Relaxed structures: amorphous SiO2/HfO2 with an oxide layer of 75% Cs and 25% Dy

Each slab has the added oxide between SiO2 below and HfO2 above. Learned potentials melted, quenched and relaxed it. DFT then relaxed only its middle, for up to 12 steps.

A slab (Cs6Dy2Hf24O102Si24), relaxed in r2SCAN:
158
Lattice="10.5 0 0 0 10.5 0 0 0 30" pbc="T T F"
O 8.038 7.598 5.201
O 9.515 9.741 5.223
O 1.297 8.131 5.286
O 1.614 5.299 5.404
O 1.598 0.231 5.451
O 8.597 4.931 5.586
O 2.584 2.646 5.7
O 6.602 9.758 5.68
Si 8.099 9.102 5.831
Si 0.568 9.525 5.784
Si 1.216 6.733 6.127
O 4.185 0.449 6.162
O 0.085 3.268 6.198
Si 1.607 3.85 6.208
Si 8.619 6.443 6.165
Si 2.69 1.112 6.283
O 10.165 6.702 6.566
Si 9.147 3.828 6.662
O 7.977 2.748 6.828
Si 5.559 10.349 6.82
O 8.351 9.051 7.442
O 0.426 9.484 7.41
O 7.773 6.522 7.538
O 2.138 6.81 7.462
O 6.371 1.012 7.567
O 2.039 4.202 7.727
O 2.243 1.185 7.853
O 9.152 0.88 8.028
Si 7.746 1.691 8.023
O 5.19 9.317 8.051
O 9.245 4.48 8.17
Si 9.56 9.828 8.198
Si 2.451 5.575 8.475
Si 8.066 5.465 8.718
O 4.051 5.562 8.72
O 6.657 4.666 8.797
Si 2.523 0.583 9.31
O 3.055 9.552 9.354
Si 4.64 9.191 9.542
O 7.506 2.086 9.572
Si 5.225 4.899 9.621
O 9.647 9.398 9.744
O 1.741 5.459 9.924
O 5.169 3.344 10.039
O 3.529 1.523 10.14
O 5.078 7.771 10.093
O 1.156 0.612 10.185
O 8.366 6.041 10.19
Si 6.565 2.789 10.684
O 5.214 10.187 10.688
Si 0.157 9.984 10.865
O 10.094 4.406 11.139
O 5.16 5.577 11.109
Si 1.134 4.884 11.335
Si 4.503 0.991 11.361
O 1.055 8.736 11.37
O 7.515 3.831 11.471
Si 8.636 5.05 11.5
Si 4.914 7.128 11.601
O 5.863 1.809 11.799
O 3.357 7.519 11.971
O 10.082 0.344 12.051
O 1.785 3.656 12.152
O 1.137 6.266 12.255
Si 1.829 7.734 12.369
O 3.506 0.773 12.591
Dy 1.437 1.492 12.558
O 5.804 7.524 12.823
O 8.598 5.758 12.893
Cs 8.39 8.577 12.981
O 1.664 8.302 13.894
Cs 6.37 4.666 14.296
O 1.025 0.427 14.439
Cs 5.211 9.765 14.549
Cs 0.215 5.443 14.664
Si 1.256 9.452 15.067
O 0.015 8.752 15.883
O 2.593 9.618 16.018
O 8.947 3.439 16.158
O 7.902 9.805 16.261
O 8.615 6.194 16.481
Cs 1.497 2.6 16.608
Cs 3.237 6.373 16.818
Dy 7.987 1.451 16.893
O 6.063 2.481 16.867
Hf 8.751 8.196 16.969
Si 8.893 4.704 17.177
O 4.849 8.631 17.721
O 10.357 4.797 17.94
Hf 3.364 9.915 17.863
O 7.733 4.406 18.258
O 9.614 1.107 18.477
O 4.134 1.228 18.479
O 1.891 8.593 18.489
O 1.79 0.734 18.599
O 7.354 7.958 18.576
O 9.808 8.328 18.654
Hf 5.611 2.554 18.776
O 7.1 1.196 18.889
O 2.334 4.584 19.002
Hf 0.224 10.053 19.096
O 5.408 4.597 19.313
Hf 5.551 8.247 19.594
Hf 0.354 4.659 19.874
O 4.051 6.852 20.049
O 3.903 9.562 19.998
O 9.3 3.352 20.246
Hf 7.551 4.774 20.187
O 9.227 6.062 20.235
Hf 2.795 1.338 20.273
Hf 8.466 1.473 20.277
Hf 2.459 8.06 20.316
Hf 8.442 8.063 20.3
Hf 3.687 4.75 20.351
O 4.129 2.772 20.501
O 9.284 10.024 20.544
O 1.409 2.808 20.734
O 6.839 2.869 20.739
O 6.714 6.621 20.736
O 6.697 9.442 20.709
O 1.411 6.336 20.761
O 1.435 9.9 20.788
O 2.7 1.133 22.387
O 7.95 1.133 22.391
O 2.697 4.633 22.389
O 7.95 4.633 22.393
O 2.7 8.133 22.386
O 7.952 8.132 22.392
O 0.171 1.133 22.58
O 5.422 1.133 22.584
O 0.17 4.634 22.584
O 5.42 4.631 22.583
O 0.171 8.133 22.583
O 5.424 8.132 22.582
Hf 1.286 2.884 22.87
Hf 6.537 2.883 22.876
Hf 1.285 6.384 22.87
Hf 6.537 6.381 22.874
Hf 1.287 9.883 22.868
Hf 6.538 9.882 22.873
Hf 3.95 1.131 23.973
Hf 9.203 1.131 23.974
Hf 3.949 4.63 23.974
Hf 9.2 4.632 23.977
Hf 3.95 8.131 23.97
Hf 9.201 8.133 23.976
O 2.655 2.884 24.345
O 2.654 6.387 24.344
O 7.904 6.384 24.349
O 2.655 9.886 24.343
O 7.906 9.885 24.349
O 5.097 2.882 24.4
O 7.906 2.885 24.351
O 10.348 2.881 24.397
O 5.095 6.38 24.396
O 10.347 6.383 24.398
O 5.097 9.881 24.396
O 10.348 9.883 24.396

A slab (Cs6Dy2Hf24O102Si24), relaxed in r2SCAN:
158
Lattice="10.5 0 0 0 10.5 0 0 0 30" pbc="T T F"
O 3.55 8.438 5.121
O 6.117 7.909 5.183
O 0.806 8.001 5.316
O 8.722 7.001 5.354
O 2.307 5.9 5.563
Si 2.321 7.546 5.744
O 5.354 0.035 5.78
O 6.654 5.325 5.824
Si 4.986 8.916 5.808
Si 7.18 6.887 5.914
O 6.625 2.439 6.185
Si 10.06 7.42 6.22
O 7.717 10.283 6.649
Si 6.469 0.862 6.705
O 0.992 3.598 6.756
Si 6.401 3.985 6.766
Si 1.484 5.181 6.811
O 0.138 6.085 6.981
O 4.889 4.062 7.336
O 9.618 8.591 7.272
O 7.299 7.582 7.399
O 2.421 7.739 7.358
O 4.834 8.659 7.414
Si 8.091 9.01 7.636
O 7.447 4.266 7.965
O 2.571 5.163 8.037
Si 1.266 2.675 8.091
O 0.709 1.144 8.204
Si 3.432 8.661 8.209
O 2.777 10.134 8.201
O 6.251 1.048 8.33
O 2.889 2.609 8.282
Si 3.678 4.028 8.402
O 7.771 9.53 9.13
Si 1.516 0.085 9.155
Si 7.543 5.063 9.33
O 0.63 3.464 9.357
O 8.87 5.948 9.59
O 3.796 8.031 9.604
Si 6.92 0.326 9.679
O 6.213 5.917 9.75
O 0.681 9.322 9.778
O 4.171 4.332 9.921
O 7.66 3.863 10.399
O 2 0.833 10.492
O 7.91 1.308 10.469
O 5.807 10.315 10.74
Si 5.08 5.358 10.786
Si 0.575 3.509 10.968
Si 9.46 6.026 11.11
Si 3.456 7.829 11.15
Si 0.635 8.502 11.2
O 1.893 7.484 11.27
O 9.814 7.572 11.335
O 0.223 5.048 11.353
O 9.986 2.492 11.541
O 4.287 6.514 11.578
O 2.004 3.121 11.68
Si 2.478 1.56 11.844
Si 8.608 1.663 11.919
Si 7.399 4.216 11.945
O 3.809 9.172 11.943
O 4.075 1.345 11.959
O 5.829 4.609 12.032
Si 4.898 10.412 12.099
O 8.321 5.557 12.222
O 0.672 9.361 12.528
O 7.744 2.886 12.753
O 8.802 0.486 12.886
O 1.823 1.022 13.224
O 5.529 10.266 13.539
Cs 8.082 8.664 13.876
Si 1.214 10.114 13.858
Cs 4.598 3.413 14.385
O 2.39 9.328 14.679
Cs 10.418 2.763 14.925
O 0.09 10.339 14.959
Dy 4.393 9.825 15.518
O 4.35 1.383 16.18
Cs 2.754 6.154 16.223
Cs 8.488 5.934 16.424
O 5.711 4.707 16.547
O 5.438 8.252 16.522
Cs 7.364 1.156 16.805
Dy 1.172 9.629 16.773
O 0.387 4.469 17.12
O 1.16 1.206 17.403
O 10.491 7.983 17.401
O 3.255 9.88 17.457
Hf 3.269 1.451 17.826
Hf 5.637 4.594 18.409
Hf 5.485 7.993 18.47
O 4.328 3.066 18.577
O 7.231 3.291 18.644
O 4.313 6.259 18.603
O 6.88 6.492 18.744
O 6.638 9.623 18.748
O 1.905 2.858 19.007
Hf 0.607 4.56 18.991
O 1.738 6.319 18.952
O 1.09 9.755 19.178
Hf 0.403 1.319 19.341
Hf 0.274 7.774 19.325
O 8.99 0.736 19.491
O 9.676 5.948 19.543
O 3.709 0.925 19.785
O 9.918 3.088 19.853
O 4.039 8.345 20.005
Hf 7.986 2.776 20.346
O 9.112 8.35 20.25
Hf 3.192 6.359 20.37
Hf 7.707 9.865 20.362
Hf 3.281 3.078 20.497
Hf 7.954 6.501 20.456
Hf 2.735 9.796 20.466
O 4.391 4.696 20.62
O 1.84 4.603 20.895
O 7.227 4.625 20.93
O 1.477 1.069 21
O 6.867 1.165 20.966
O 1.657 7.989 20.964
O 6.717 8.072 20.976
O 2.856 2.866 22.589
O 8.105 2.863 22.588
O 2.857 6.354 22.588
O 8.106 6.36 22.587
O 2.859 9.855 22.583
O 8.112 9.857 22.587
O 0.326 2.858 22.778
O 5.577 2.86 22.782
O 0.327 6.357 22.779
O 5.578 6.358 22.784
O 0.332 9.858 22.786
O 5.582 9.856 22.776
Hf 1.443 1.11 23.068
Hf 6.695 1.11 23.064
Hf 1.447 4.609 23.07
Hf 6.695 4.609 23.07
Hf 1.446 8.107 23.066
Hf 6.698 8.107 23.069
Hf 4.109 2.858 24.174
Hf 9.357 2.858 24.172
Hf 4.109 6.356 24.175
Hf 9.36 6.357 24.173
Hf 4.111 9.855 24.168
Hf 9.359 9.857 24.175
O 2.812 1.111 24.539
O 8.06 1.112 24.54
O 2.813 4.615 24.548
O 8.064 4.615 24.546
O 2.816 8.108 24.538
O 8.066 8.11 24.545
O 0.003 1.11 24.597
O 5.253 1.105 24.589
O 0.007 4.606 24.596
O 5.257 4.605 24.599
O 0.008 8.105 24.596
O 5.258 8.11 24.596

A slab (Cs6Dy2Hf24O102Si24), relaxed in r2SCAN:
158
Lattice="10.5 0 0 0 10.5 0 0 0 30" pbc="T T F"
O 10.174 3.996 5.117
O 0.719 6.55 5.185
O 10.313 9.225 5.277
O 7.575 3.194 5.419
O 9.475 1.37 5.508
O 2.319 4.42 5.495
O 6.128 1.006 5.595
Si 0.816 5 5.749
Si 9.132 2.937 5.825
O 4.923 3.544 5.769
Si 0.765 8.012 5.888
O 2.261 8.677 5.948
O 4.152 6.164 6.037
Si 6.217 2.586 6.096
Si 10.264 0.127 6.162
O 5.412 8.695 6.171
O 3.888 0.28 6.348
Si 3.755 4.588 6.268
O 1.303 0.606 6.378
Si 5.433 10.312 6.489
Si 2.505 10.096 6.75
Si 4.936 7.294 6.914
O 0.504 5.069 7.347
O 9.269 3.171 7.429
O 6.242 6.45 7.361
O 0.287 7.834 7.433
O 9.679 10.195 7.624
O 6.409 2.52 7.721
O 3.454 4.271 7.832
O 8.171 8.088 7.782
O 6.099 10.469 7.972
Si 9.75 4.507 8.214
O 4.032 7.667 8.218
Si 9.619 8.668 8.182
O 8.523 5.543 8.341
O 2.544 9.824 8.342
Si 7.463 6.754 8.354
Si 6.594 1.3 8.782
Si 3.268 8.684 9.191
Si 3.582 4.703 9.383
O 8.055 1.207 9.487
O 10.137 4.043 9.69
O 4.55 5.96 9.824
O 9.811 8.513 9.758
O 6.965 6.838 9.898
O 5.6 1.338 10.079
O 2.189 5.12 10.1
O 4.3 3.532 10.229
O 2.225 7.935 10.159
O 4.376 9.34 10.168
O 1.679 2.22 10.347
Si 0.418 3.029 10.707
Si 5.746 6.362 10.831
Si 8.551 1.09 11.05
O 9.726 2.11 11.384
Si 9.567 8.652 11.383
O 8.818 10.097 11.508
Si 5.779 1.275 11.669
Si 1.973 5.086 11.718
Si 1.881 8.062 11.735
Si 4.609 9.004 11.72
Si 4.652 3.904 11.762
O 5.897 4.998 11.768
O 5.41 7.6 11.848
O 7.323 1.56 12.03
O 0.742 4.085 12.01
O 0.604 8.986 11.984
O 8.928 7.478 12.159
O 1.69 6.563 12.319
O 5.298 10.35 12.331
O 4.989 2.474 12.453
O 3.338 4.55 12.454
O 3.168 8.791 12.47
Cs 2.013 1.208 13.067
Cs 8.637 4.878 13.175
Cs 6.255 1.057 15.334
O 3.399 1.899 16.004
O 4.992 4.585 15.973
Cs 9.909 8.828 15.966
Cs 4.071 7.464 16.114
O 0.286 1.285 16.244
Hf 3.59 3.768 16.923
O 8.217 2.752 17.006
Hf 2.043 0.912 17.078
O 7.453 9.331 17.122
O 2.308 5.354 17.23
Cs 7.334 5.819 17.252
O 2.155 9.412 17.287
Hf 9.957 2.389 17.796
O 1.663 2.776 17.861
Dy 6.741 2.373 18.628
O 4.567 3.188 18.577
O 0.311 0.575 18.803
O 10.3 4.259 18.752
O 0.342 7.63 18.837
O 5.548 7.762 18.801
O 5.72 0.415 18.858
Hf 6.835 9.254 18.908
Hf 1.438 5.75 18.981
O 2.843 0.764 19.103
Hf 1.849 9.144 19.267
O 2.803 7.268 19.426
O 8.732 2.006 19.547
O 6.814 4.166 19.706
Hf 2.013 2.581 19.862
O 2.712 4.508 19.957
O 8.29 6.434 20.037
O 8.551 9.418 20.062
Hf 9.74 0.522 20.506
Hf 4.47 0.559 20.524
Hf 4.854 3.958 20.505
Dy 8.905 4.394 20.507
Hf 9.692 7.603 20.528
Hf 4.523 7.655 20.502
O 3.299 9.361 20.66
O 0.345 5.907 20.939
O 0.459 2.225 21.034
O 5.909 2.171 20.986
O 5.297 5.863 21.041
O 5.779 9.313 21.002
O 0.531 9.381 20.951
O 3.484 2.295 21.066
O 4.526 0.566 22.657
O 9.778 0.565 22.658
O 4.528 4.076 22.655
O 9.778 4.078 22.66
O 4.519 7.562 22.658
O 9.769 7.562 22.66
O 1.802 0.562 22.846
O 1.802 4.067 22.85
O 7.048 0.567 22.853
O 7.053 4.071 22.852
O 1.796 7.564 22.854
O 7.045 7.57 22.859
Hf 0.689 2.314 23.14
Hf 5.938 2.32 23.141
Hf 0.679 5.814 23.145
Hf 5.932 5.818 23.145
Hf 0.684 9.313 23.142
Hf 5.932 9.317 23.145
Hf 3.268 0.563 24.238
Hf 8.518 0.567 24.239
Hf 3.269 4.067 24.238
Hf 8.521 4.07 24.242
Hf 3.264 7.562 24.242
Hf 8.516 7.567 24.245
O 4.56 2.319 24.606
O 9.812 2.319 24.607
O 4.556 5.816 24.616
O 9.806 5.818 24.621
O 4.556 9.315 24.613
O 9.809 9.315 24.611
O 2.121 2.313 24.665
O 7.372 2.318 24.668
O 2.114 5.814 24.672
O 7.365 5.818 24.674
O 2.117 9.316 24.67
O 7.367 9.322 24.675

A slab (Cs6Dy2Hf24O102Si24), relaxed in r2SCAN:
158
Lattice="10.5 0 0 0 10.5 0 0 0 30" pbc="T T F"
O 3.506 0.895 5.104
O 6.03 0.002 5.231
O 8.492 1.073 5.332
O 0.724 1.404 5.255
O 3.828 8.836 5.543
Si 4.524 10.298 5.767
Si 2.151 1.126 5.987
Si 9.848 1.529 6.112
O 1.508 7.546 6.105
Si 7.138 0.727 6.177
O 4.62 3.964 6.217
O 7.426 4.479 6.161
O 1.972 4.996 6.313
O 9.909 5.659 6.395
O 9.697 3.078 6.518
Si 2.565 8.672 6.588
O 6.497 2.115 6.748
O 1.912 10.171 6.709
Si 6.124 3.7 6.819
Si 0.924 6.165 6.779
O 2.488 2.455 6.883
Si 3.104 3.962 6.884
Si 8.919 4.444 6.866
O 4.598 0.019 7.405
O 9.974 0.565 7.425
O 7.571 10.186 7.361
O 3.237 8.404 8.062
Si 8.942 10.105 8.243
O 3.309 4.565 8.349
O 0.801 6.593 8.348
O 6.092 4.233 8.363
O 8.658 4.427 8.485
O 9.435 8.549 8.477
Si 4.135 9.627 8.69
Si 4.685 4.278 9.317
Si 10.181 7.356 9.265
O 3.318 0.281 9.495
O 5.431 9.151 9.5
O 8.662 0.145 9.751
O 8.949 6.444 9.831
O 4.577 2.734 9.952
Si 9.082 4.808 9.995
O 0.617 7.956 10.414
O 4.802 5.413 10.518
Si 3.887 1.36 10.558
O 8.368 3.523 10.78
O 10.462 4.823 10.912
Si 5.572 9.382 11.099
O 0.12 1.847 11.157
Si 8.453 10.308 11.32
O 4.932 0.379 11.434
O 2.749 1.924 11.539
O 1.569 10.173 11.506
O 7.103 9.456 11.57
O 4.852 8.062 11.702
Si 0.656 8.877 11.716
Si 9.265 2.518 11.752
Si 4.822 6.416 11.893
O 9.632 9.421 11.993
Si 1.354 1.209 12.069
O 8.292 1.242 12.111
Si 10.112 4.947 12.535
O 3.382 6.198 12.636
O 8.791 5.834 12.74
O 6.114 6.031 12.769
O 1.306 7.991 12.89
O 9.735 3.421 13.017
Cs 5.359 3.062 13.124
O 0.956 5.407 13.281
Si 2.021 6.635 13.481
O 1.173 1.247 13.618
Si 7.489 5.79 13.827
O 7.235 4.367 14.473
Cs 3.205 9.93 14.717
O 7.747 6.984 14.85
O 2.319 6.894 14.998
Cs 9.237 10.181 14.968
Cs 1.185 3.396 15.716
Cs 5.114 6.947 16.271
O 10.469 8.245 16.428
Cs 6.782 1.901 16.65
Dy 8.655 7.24 16.931
Hf 1.571 7.178 17.007
O 7.168 9.056 17.03
O 2.927 8.74 17.143
O 2.737 5.449 17.362
O 0.032 5.658 17.364
O 4.982 0.35 18.581
O 8.236 5.708 18.644
O 1.458 0.298 18.718
O 8.677 0.376 18.726
O 5.08 3.061 18.745
O 8.45 3.159 18.781
O 1.424 3.329 18.768
O 5.146 5.532 18.789
Hf 3.387 4.428 18.919
O 1.237 8.023 18.902
O 8.719 8.281 18.923
O 5.045 8.38 18.891
Hf 6.753 9.554 18.914
Hf 10.082 4.478 18.966
Hf 3.355 9.593 18.95
Hf 10.293 9.725 19.242
Hf 6.744 4.479 19.343
O 2.936 5.88 20.185
O 6.77 0.713 20.323
Hf 4.989 1.713 20.274
Hf 8.534 1.752 20.338
Hf 1.535 1.863 20.262
O 10.29 5.954 20.299
O 3.242 0.716 20.398
Dy 4.952 6.978 20.496
Hf 8.47 7.06 20.497
O 10.312 0.741 20.616
Hf 1.461 7.095 20.645
O 3.261 3.198 20.734
O 6.858 5.877 20.74
O 6.76 3.148 20.848
O 10.214 3.24 20.75
O 3.115 8.477 20.782
O 6.898 8.465 20.769
O 10.255 8.49 20.914
O 1.509 4.996 22.457
O 4.994 4.997 22.457
O 8.499 4.995 22.453
O 1.508 10.247 22.461
O 5.003 10.245 22.465
O 8.506 10.246 22.467
O 8.503 7.72 22.649
O 1.508 2.47 22.66
O 5.006 2.469 22.658
O 8.51 2.47 22.655
O 1.502 7.721 22.652
O 5.002 7.72 22.658
Hf 3.256 3.587 22.945
Hf 6.756 3.586 22.939
Hf 10.259 3.584 22.942
Hf 3.252 8.838 22.946
Hf 6.753 8.837 22.949
Hf 10.254 8.838 22.945
Hf 1.508 0.998 24.049
Hf 5.007 1 24.049
Hf 8.509 1.003 24.049
Hf 4.999 6.248 24.043
Hf 8.501 6.25 24.038
Hf 1.502 6.251 24.042
O 3.253 4.957 24.419
O 6.749 4.957 24.408
O 10.252 4.959 24.409
O 3.255 10.206 24.421
O 6.756 10.207 24.422
O 10.261 10.207 24.419
O 3.259 2.149 24.476
O 6.76 2.149 24.468
O 10.257 2.15 24.475
O 3.248 7.4 24.472
O 6.754 7.397 24.471
O 10.249 7.399 24.469

A slab (Cs6Dy2Hf24O102Si24), relaxed in r2SCAN:
158
Lattice="10.5 0 0 0 10.5 0 0 0 30" pbc="T T F"
O 4.682 3.587 5.188
O 3.889 1.062 5.272
O 7.399 4.626 5.3
O 5.248 6.187 5.265
O 4.439 8.883 5.362
O 2.062 2.992 5.625
O 0.279 1.008 5.704
Si 5.783 4.693 5.683
Si 3.622 2.554 5.911
O 9.86 3.636 5.876
O 9.553 6.292 6.034
O 8.658 9.953 5.961
Si 5.192 7.603 6.06
Si 4.602 10.347 6.069
O 6.201 0.14 6.237
Si 0.587 2.57 6.196
Si 8.778 4.847 6.2
O 6.732 8.081 6.337
O 0.325 8.695 6.471
Si 10.162 10.208 6.502
Si 7.301 9.563 6.739
Si 10.303 7.266 7.125
O 5.727 4.439 7.276
O 4.367 7.405 7.43
O 3.867 2.398 7.53
O 4.069 10.345 7.614
O 8.222 4.952 7.747
O 1.017 6.368 7.741
O 0.714 2.523 7.812
O 10.142 0.188 8.056
O 7.586 9.566 8.342
Si 6.739 4.906 8.433
O 9.318 7.638 8.369
Si 4.22 1.172 8.556
Si 10.347 1.604 8.823
Si 4.479 6.776 8.903
O 8.917 2.313 9.081
O 5.898 6.059 9.127
O 5.689 1.405 9.214
O 3.198 5.833 9.209
Si 1.571 6.063 9.237
Si 8.46 8.632 9.377
O 6.867 3.876 9.661
O 3.253 0.893 9.832
O 0.909 4.735 9.934
O 4.698 8.066 9.854
O 0.639 1.536 10.196
O 1.284 7.31 10.216
Si 8.115 3.063 10.256
O 7.373 7.798 10.284
O 9.376 9.47 10.409
Si 6.107 1.053 10.758
Si 5.958 8.385 10.867
O 6.237 9.978 10.914
O 9.033 4.153 11.043
O 7.414 1.921 11.188
Si 0.093 4.529 11.346
Si 3.47 0.651 11.444
O 4.866 1.481 11.746
Si 0.745 1.649 11.802
Si 1.202 7.303 11.853
O 3.537 9.629 11.894
Si 9.588 9.563 12.076
O 2.281 1.388 12.231
O 0.596 3.238 12.195
Cs 4.098 4.488 12.15
O 0.386 5.883 12.201
O 5.355 7.779 12.254
O 0.418 8.594 12.343
O 10.188 0.609 12.396
O 2.712 7.227 12.453
Si 3.896 8.354 12.898
O 8.342 9.213 12.914
O 3.989 8.621 14.41
Cs 7.381 1.105 14.498
Cs 7.382 6.875 14.617
Cs 1.096 9.203 15.694
Cs 0.596 4.759 15.848
O 6.579 9.374 15.91
Cs 4.733 4.328 16.217
O 9.213 0.248 16.408
O 2.725 6.616 16.638
Dy 4.524 8.779 16.701
O 3.037 0.345 16.831
O 9.453 7.561 16.861
O 5.762 6.954 16.967
Hf 8.17 9.2 17.008
O 1.055 2.631 18.113
O 7.615 2.659 18.321
Dy 9.597 1.419 18.438
O 5.04 10.221 18.413
O 0.806 0.023 18.528
Hf 2.511 1.246 18.46
O 4.402 2.389 18.497
O 0.701 5.316 18.472
O 7.869 5.441 18.594
Hf 2.569 6.422 18.56
O 7.751 7.942 18.646
O 7.766 10.495 18.586
O 4.379 5.206 18.652
Hf 6.091 6.614 18.911
Hf 9.611 6.726 18.854
O 3.996 7.864 18.886
Hf 6.145 1.444 18.965
O 1.14 7.782 19.037
Hf 0.864 3.941 20.023
O 9.617 2.924 20.078
Hf 4.279 3.853 20.148
Hf 7.864 4.015 20.053
Hf 4.533 9.34 20.128
Hf 0.712 9.398 20.135
O 2.541 2.761 20.236
Hf 7.836 9.253 20.218
O 9.551 8.133 20.313
O 6.107 2.828 20.421
O 6.093 8.076 20.422
O 2.677 10.344 20.366
O 2.558 5.348 20.515
O 9.557 0.138 20.554
O 6.139 0.173 20.637
O 6.117 5.332 20.578
O 9.593 5.413 20.559
O 0.85 4.214 22.24
O 4.349 4.214 22.239
O 7.844 4.216 22.242
O 0.859 9.464 22.236
O 4.361 9.464 22.24
O 7.855 9.466 22.236
O 0.852 1.494 22.43
O 4.353 1.492 22.436
O 7.852 1.496 22.433
O 0.853 6.743 22.434
O 4.356 6.743 22.436
O 7.854 6.744 22.435
Hf 2.603 0.38 22.72
Hf 6.104 0.379 22.723
Hf 9.602 0.381 22.715
Hf 2.603 5.63 22.72
Hf 6.103 5.629 22.724
Hf 9.602 5.63 22.722
Hf 0.85 2.965 23.823
Hf 4.35 2.967 23.825
Hf 7.85 2.966 23.826
Hf 0.856 8.218 23.822
Hf 4.358 8.217 23.826
Hf 7.856 8.217 23.823
O 2.597 1.822 24.245
O 9.602 1.818 24.247
O 2.599 4.264 24.197
O 6.093 4.261 24.2
O 9.595 4.261 24.196
O 2.605 7.073 24.245
O 9.607 7.071 24.25
O 2.608 9.515 24.197
O 6.109 9.513 24.199
O 9.606 9.513 24.189
O 6.101 1.819 24.25
O 6.107 7.069 24.251

A slab (Cs6Dy2Hf24O102Si24), relaxed in r2SCAN:
158
Lattice="10.5 0 0 0 10.5 0 0 0 30" pbc="T T F"
O 6.951 3.549 5.131
O 6.337 0.711 5.201
O 4.456 2.57 5.501
O 8.089 6.135 5.456
O 9.718 8.455 5.513
Si 6.037 2.273 5.642
O 7.079 8.586 5.683
O 1.895 8.942 5.665
O 0.237 0.528 5.808
Si 8.378 7.651 6.048
O 2.039 2.406 6.138
Si 7.242 4.876 6.103
Si 0.393 9.435 6.107
Si 6.135 9.835 6.122
O 3.613 6.975 6.192
O 4.548 9.423 6.172
O 5.799 5.492 6.497
Si 3.227 8.515 6.52
O 9.952 2.892 6.629
Si 0.662 1.818 6.714
Si 3.451 2.865 6.757
O 3.433 4.455 7.039
Si 4.321 5.8 7.063
O 6.229 2.314 7.24
O 8.01 4.345 7.448
O 8.595 7.397 7.636
O 6.647 10.227 7.619
O 0.296 9.447 7.72
Si 8.977 3.139 7.911
O 2.76 8.645 8.094
Si 6.831 1.205 8.241
O 3.767 2.085 8.174
O 0.946 1.65 8.325
O 8.358 1.677 8.342
O 4.397 6.359 8.559
Si 1.286 8.733 8.781
O 0.512 7.299 8.958
Si 9.377 7.275 9.05
O 9.821 3.538 9.22
O 5.987 1.543 9.587
Si 4.578 2.41 9.565
Si 0.523 2.525 9.589
O 4.907 4.021 9.803
O 8.952 8.608 9.881
O 1.764 3.456 9.988
O 9.099 5.971 9.981
Si 4.511 5.633 10.059
O 1.279 9.571 10.174
O 0.018 1.483 10.704
O 3.709 1.702 10.712
O 5.448 6.681 10.886
O 3.124 5.459 10.963
Si 0.616 0.086 11.273
Si 2.03 4.293 11.344
Si 9.652 5.768 11.534
Si 8.976 8.557 11.506
O 0.624 5.024 11.733
O 7.435 8.406 11.923
O 9.917 7.322 11.996
O 9.832 9.873 12.009
O 1.815 0.549 12.249
Si 3.087 1.594 12.209
Si 6.033 7.565 12.202
O 2.556 3.174 12.44
O 8.515 5.068 12.396
O 4.939 8.704 12.634
Cs 7.42 1.969 12.79
O 4.206 0.925 13.137
O 6.327 6.425 13.287
Cs 2.256 7.478 13.333
Si 4.856 9.98 13.817
Si 7.704 5.544 13.861
O 6.308 10.333 14.304
O 7.163 4.208 14.508
O 8.603 6.582 14.65
O 3.722 9.448 14.841
Cs 8.825 9.315 15.467
O 0.97 10.484 15.933
Cs 5.198 2.526 16.056
Cs 0.589 5.747 16.233
O 1.969 3.365 16.398
Cs 5.82 7.054 16.409
Hf 2.567 9.502 16.585
O 2.867 7.554 16.944
Hf 1.243 1.77 17.083
O 3.148 0.763 17.18
O 9.981 2.103 18.185
O 7.177 2.191 18.694
O 4.464 5.61 18.675
O 9.774 5.863 18.725
O 7.179 9.004 18.729
O 9.767 8.997 18.682
O 1.899 9.439 18.651
O 7.2 5.848 18.759
O 4.403 9.202 18.75
Dy 8.494 0.388 18.948
O 4.461 2.268 18.88
Dy 8.495 3.973 18.915
O 1.974 5.597 18.867
O 1.989 2.198 18.956
Hf 3.261 7.337 18.983
Hf 3.386 0.466 19.259
Hf 3.312 3.957 19.253
Hf 8.563 7.442 19.283
Hf 5.963 2.212 20.319
Hf 0.592 5.695 20.325
Hf 5.89 5.688 20.309
Hf 0.627 9.2 20.27
Hf 5.878 9.16 20.295
Hf 0.588 2.179 20.411
O 10.033 3.878 20.43
O 10.038 0.476 20.461
O 4.757 7.402 20.456
O 4.833 0.433 20.621
O 4.727 4.002 20.639
O 2.014 7.51 20.642
O 9.987 7.456 20.721
O 2.05 0.409 20.819
O 7.286 0.431 20.764
O 2.038 3.935 20.832
O 7.255 3.954 20.751
O 7.261 7.448 20.843
O 0.879 2.197 22.452
O 6.127 2.198 22.458
O 0.879 5.698 22.453
O 6.128 5.697 22.459
O 0.879 9.197 22.454
O 6.129 9.197 22.458
O 3.407 9.193 22.65
O 3.406 2.192 22.654
O 8.654 2.193 22.654
O 3.406 5.693 22.652
O 8.655 5.693 22.653
O 8.656 9.192 22.654
Hf 2.294 0.442 22.937
Hf 7.543 0.442 22.943
Hf 2.293 3.943 22.937
Hf 7.542 3.943 22.942
Hf 2.293 7.442 22.936
Hf 7.543 7.443 22.942
Hf 4.879 2.191 24.043
Hf 10.131 2.192 24.038
Hf 4.878 5.692 24.042
Hf 10.13 5.692 24.039
Hf 4.878 9.191 24.041
Hf 10.131 9.191 24.04
O 0.926 0.446 24.41
O 6.174 0.444 24.415
O 0.926 3.944 24.409
O 6.175 3.944 24.416
O 0.926 7.445 24.411
O 6.174 7.445 24.416
O 3.734 0.442 24.465
O 8.986 0.442 24.466
O 3.733 3.943 24.464
O 8.986 3.943 24.464
O 3.733 7.442 24.464
O 8.985 7.442 24.467
